Relaxed structures: F-43m CdSe(110) on Fm-3m CsH(110)

1 cell of CdSe(110) on 1 of CsH(110), with [1-10] along [1-10]; the film is strained by +3.3% and +3.3% in the plane and −3.0% along its normal. The learned potential PET-MAD placed the film on the substrate, for up to three pairs of terminations. DFT then relaxed up to 6 Å on each side of the interface, with the rest of the substrate held and the rest of the film rigid, and the same atoms of each slab alone.

The interface (11 Cd, 9 Cs, 9 H and 11 Se atoms), relaxed in r2SCAN+rVV10:
40
Lattice="4.4652 0 0 0 6.3147 0 0 0 53.76" pbc="T T F"
Cs 4.463 6.313 6.611
H 0 3.155 6.801
H 2.228 0.001 8.708
Cs 2.24 3.165 8.84
Cs 0 0 11.079
H 0 3.157 11.079
H 2.233 0 13.312
Cs 2.233 3.157 13.312
Cs 0 0 15.544
H 0 3.157 15.544
H 2.233 0 17.777
Cs 2.233 3.157 17.777
Cs 0.003 6.311 19.923
H 0.002 3.156 20.118
H 2.239 0.036 22.034
Cs 2.235 3.17 22.381
Cs 0.008 0.11 24.095
H 0.004 3.642 24.387
Se 2.237 1.744 26.173
Cd 0.004 3.203 26.162
Cd 2.231 0.128 28.23
Se 4.464 4.943 28.156
Se 2.224 1.792 30.303
Cd 4.457 3.282 30.257
Cd 2.223 0.121 32.362
Se 4.455 4.929 32.362
Se 2.223 1.772 34.457
Cd 4.455 3.279 34.457
Cd 2.223 0.121 36.552
Se 4.455 4.929 36.551
Se 2.223 1.772 38.646
Cd 4.455 3.279 38.647
Cd 2.223 0.121 40.742
Se 4.455 4.929 40.741
Cd 4.46 3.245 42.786
Se 2.226 1.734 42.862
Se 4.462 4.898 44.905
Cd 2.232 0.086 45.022
Cd 4.464 2.798 46.468
Se 2.232 1.629 47.151

The slab of Fm-3m CsH(110) alone (9 Cs and 9 H atoms), relaxed in r2SCAN+rVV10:
18
Lattice="4.4652 0 0 0 6.3147 0 0 0 32" pbc="T T F"
Cs 4.463 6.313 7.065
H 0 3.155 7.255
H 2.228 0.001 9.162
Cs 2.24 3.165 9.294
Cs 0 0 11.533
H 0 3.157 11.533
H 2.233 0 13.766
Cs 2.233 3.157 13.766
Cs 0 0 15.998
H 0 3.157 15.998
H 2.233 0 18.231
Cs 2.233 3.157 18.231
H 0.006 3.162 20.385
Cs 0 0.007 20.485
Cs 2.242 3.155 22.672
H 2.241 6.309 22.868
H 0.002 3.155 24.71
Cs 0.016 6.313 24.935

The strained slab of F-43m CdSe(110) alone (11 Cd and 11 Se atoms), relaxed in r2SCAN+rVV10:
22
Lattice="4.4652 0 0 0 6.3147 0 0 0 34.56" pbc="T T F"
Se 2.226 1.638 6.683
Cd 4.458 2.804 7.364
Cd 2.226 0.093 8.809
Se 4.457 4.906 8.926
Se 2.221 1.742 10.967
Cd 4.456 3.252 11.043
Cd 2.218 0.13 13.088
Se 4.451 4.937 13.088
Se 2.218 1.78 15.183
Cd 4.451 3.287 15.183
Cd 2.218 0.13 17.278
Se 4.451 4.937 17.277
Se 2.218 1.78 19.372
Cd 4.451 3.287 19.373
Cd 2.218 0.13 21.468
Se 4.451 4.937 21.467
Cd 4.456 3.253 23.512
Se 2.222 1.743 23.588
Se 4.458 4.906 25.631
Cd 2.228 0.095 25.748
Cd 4.46 2.806 27.194
Se 2.227 1.638 27.877
